Relaxed structures: P-3m1 HfTe2(0001) on P63/mcm Hf5Ge3(0001)

4 cells of HfTe2(0001) on 1 of Hf5Ge3(0001), with [2-1-10] along [11-20]; the film is strained by +0.0% and +0.0% in the plane and +0.1% along its normal. The learned potential PET-MAD placed the film on the substrate, for up to three pairs of terminations. DFT then relaxed up to 6 Å on each side of the interface, with the rest of the substrate held and the rest of the film rigid, and the same atoms of each slab alone.

The interface (15 Ge, 33 Hf and 16 Te atoms), relaxed in r2SCAN+rVV10:
64
Lattice="7.929 0 0 -3.9645 6.8667 0 0 0 38.4" pbc="T T F"
Ge -1.54 2.676 6.933
Ge 2.421 4.187 6.928
Ge -0.865 6.866 6.926
Hf 0.959 1.649 7.04
Hf -3.009 5.219 7.043
Hf 2.074 6.865 7.051
Hf 3.966 2.287 8.096
Hf -0.001 4.578 8.096
Ge 1.558 2.693 9.627
Ge -2.405 4.168 9.627
Ge 0.853 6.864 9.629
Hf 6.937 1.718 9.684
Hf 2.971 5.141 9.68
Hf -1.982 6.865 9.677
Hf 3.966 2.287 11.011
Hf 0.001 4.577 11.011
Ge 3.087 0 12.415
Hf 5.928 0 12.415
Hf 1.001 1.733 12.415
Ge -1.543 2.673 12.415
Ge 2.421 4.194 12.415
Hf -2.964 5.133 12.415
Hf 3.965 2.289 13.79
Hf 0 4.578 13.79
Ge 4.842 0.003 15.144
Hf 2.018 0.001 15.174
Hf -1.002 1.747 15.176
Ge 1.564 2.693 15.18
Ge -2.417 4.19 15.162
Hf 2.979 5.16 15.168
Hf 3.981 2.288 16.583
Hf 0.002 4.585 16.575
Hf 5.975 0.004 17.758
Hf 0.962 1.648 17.804
Hf -2.976 5.181 17.789
Ge -1.53 2.688 17.989
Ge 2.417 4.177 17.985
Ge -0.858 6.865 17.978
Hf 3.945 2.274 19.435
Hf 0.026 4.579 19.411
Te -0.005 0.031 20.92
Te 4.034 0.006 21.239
Te 1.947 3.372 21.244
Te -2.029 3.528 21.207
Hf 1.865 1.026 22.924
Hf 6.093 1.12 22.925
Hf 3.917 4.764 22.922
Hf 0.008 4.601 22.959
Te 3.965 2.318 24.477
Te 0.035 2.304 24.701
Te -2.001 5.687 24.718
Te 1.952 5.772 24.712
Te 0.005 0.001 27.925
Te 3.97 0.001 27.925
Te -1.977 3.435 27.925
Te 1.988 3.435 27.925
Hf 1.988 1.138 29.674
Hf 5.952 1.138 29.674
Hf 0.006 4.571 29.674
Hf 3.97 4.571 29.674
Te 0.009 2.29 31.43
Te 3.974 2.29 31.43
Te -1.973 5.723 31.43
Te 1.991 5.723 31.43

The strained slab of P-3m1 HfTe2(0001) alone (8 Hf and 16 Te atoms), relaxed in r2SCAN+rVV10:
24
Lattice="7.929 0 0 -3.9645 6.8667 0 0 0 24" pbc="T T F"
Te -1.98 3.429 6.843
Te 1.984 3.429 6.843
Te -3.962 6.862 6.843
Te 0.002 6.862 6.843
Hf 1.985 1.139 8.597
Hf 5.95 1.139 8.597
Hf 0.003 4.572 8.597
Hf 3.967 4.572 8.597
Te 0.002 2.285 10.345
Te 3.967 2.285 10.345
Te -1.98 5.718 10.345
Te 1.985 5.718 10.345
Te -1.967 3.432 13.652
Te 1.998 3.432 13.652
Te -3.949 6.865 13.652
Te 0.015 6.865 13.652
Hf 1.998 1.135 15.401
Hf 5.962 1.135 15.401
Hf 0.016 4.568 15.401
Hf 3.98 4.568 15.401
Te 0.019 2.287 17.157
Te 3.984 2.287 17.157
Te -1.963 5.72 17.157
Te 2.001 5.72 17.157

The interface (15 Ge, 33 Hf and 16 Te atoms), relaxed in r2SCAN+rVV10:
64
Lattice="7.929 0 0 -3.9645 6.8667 0 0 0 40.32" pbc="T T F"
Hf 3.962 2.301 7.3
Ge 3.141 0.023 8.58
Ge 6.344 2.705 8.592
Ge 2.413 4.147 8.593
Hf 0.961 1.668 8.841
Hf -3.001 5.212 8.846
Hf 2.047 6.863 8.844
Hf -0.005 4.581 9.831
Hf 3.964 2.289 10.053
Hf 2.006 0.01 11.403
Hf 6.915 1.734 11.403
Ge 1.53 2.698 11.409
Ge -2.392 4.191 11.409
Hf 2.964 5.118 11.401
Ge 0.861 6.843 11.408
Hf 3.965 2.289 12.798
Hf 0 4.578 12.798
Ge 3.087 0 14.173
Hf 5.928 0 14.173
Hf 1.001 1.733 14.173
Ge -1.543 2.673 14.173
Ge 2.421 4.194 14.173
Hf -2.964 5.133 14.173
Hf 3.97 2.286 15.565
Hf -0.001 4.586 15.583
Hf 2.004 0.008 16.911
Hf -1 1.736 16.898
Ge 1.55 2.708 16.949
Hf 2.993 5.156 16.915
Ge -2.398 4.186 16.952
Ge 0.874 6.851 16.958
Hf 3.97 2.29 18.345
Hf 0.009 4.587 18.483
Hf 6.01 0.042 19.633
Hf 0.996 1.643 19.637
Hf 4.919 5.154 19.624
Ge -1.548 2.723 19.654
Ge 2.388 4.145 19.663
Ge -0.828 6.855 19.669
Hf 3.97 2.277 21.119
Te 6.034 0.976 22.659
Te 1.801 1.158 22.662
Te -0.015 4.581 22.709
Te 4.055 4.713 22.658
Hf 3.981 2.269 24.28
Hf -0.019 2.373 24.535
Hf -1.923 5.704 24.532
Hf 1.916 5.66 24.532
Te 3.976 0.047 26.193
Te 2.045 3.377 26.197
Te 5.89 3.411 26.19
Te -3.96 6.863 26.16
Te 2.011 1.141 29.457
Te 5.976 1.141 29.457
Te 0.029 4.574 29.457
Te 3.993 4.574 29.457
Hf 0.029 2.277 31.206
Hf 3.994 2.277 31.206
Hf -1.953 5.71 31.206
Hf 2.011 5.71 31.206
Te -1.95 3.429 32.962
Te 2.015 3.429 32.962
Te -3.932 6.862 32.962
Te 0.033 6.862 32.962

The interface (15 Ge, 33 Hf and 16 Te atoms), relaxed in r2SCAN+rVV10:
64
Lattice="7.929 0 0 -3.9645 6.8667 0 0 0 40.32" pbc="T T F"
Hf 3.963 2.299 7.367
Hf -0.011 4.583 7.366
Ge 3.132 0.004 8.622
Ge -1.566 2.712 8.625
Ge 2.393 4.157 8.623
Hf 5.969 0.002 8.936
Hf 0.978 1.695 8.935
Hf -2.989 5.177 8.936
Hf 3.965 2.288 10.114
Hf -0.002 4.577 10.114
Hf 2.013 0 11.51
Hf 6.921 1.742 11.511
Ge 1.546 2.677 11.534
Ge -2.418 4.188 11.536
Hf 2.955 5.118 11.508
Ge 0.873 6.865 11.534
Hf 3.965 2.289 12.913
Hf 0 4.578 12.913
Ge 3.087 0 14.288
Hf 5.928 0 14.288
Hf 1.001 1.733 14.288
Ge -1.543 2.673 14.288
Ge 2.421 4.194 14.288
Hf -2.964 5.133 14.288
Hf 3.976 2.29 15.703
Hf -0.005 4.59 15.7
Hf 1.98 0 16.982
Hf -0.994 1.721 16.974
Hf 2.987 5.174 17.021
Ge 1.558 2.705 17.077
Ge -2.406 4.17 17.107
Ge 0.851 6.865 17.104
Hf 3.942 2.306 18.583
Hf 0.026 4.577 18.596
Ge -1.54 2.693 19.714
Ge -0.855 6.849 19.722
Hf 5.986 0.038 19.778
Hf 0.989 1.634 19.769
Ge 2.401 4.195 19.758
Hf 4.924 5.139 19.802
Te 5.922 1.035 22.661
Te 1.898 1.163 22.657
Te -0.019 4.565 22.715
Te 4.014 4.572 22.672
Hf 3.949 2.254 24.402
Hf -0.039 2.295 24.479
Hf -1.961 5.712 24.473
Hf 1.96 5.666 24.486
Te 2.005 3.371 26.176
Te 5.918 3.393 26.177
Te 3.971 6.839 26.181
Te 0.013 6.855 26.189
Te 2.006 1.104 29.438
Te 5.97 1.104 29.438
Te 0.023 4.537 29.438
Te 3.988 4.537 29.438
Hf 0.023 2.24 31.188
Hf 3.988 2.24 31.188
Hf -1.959 5.673 31.188
Hf 2.006 5.673 31.188
Te -1.955 3.392 32.944
Te 2.009 3.392 32.944
Te -3.938 6.826 32.944
Te 0.027 6.826 32.944
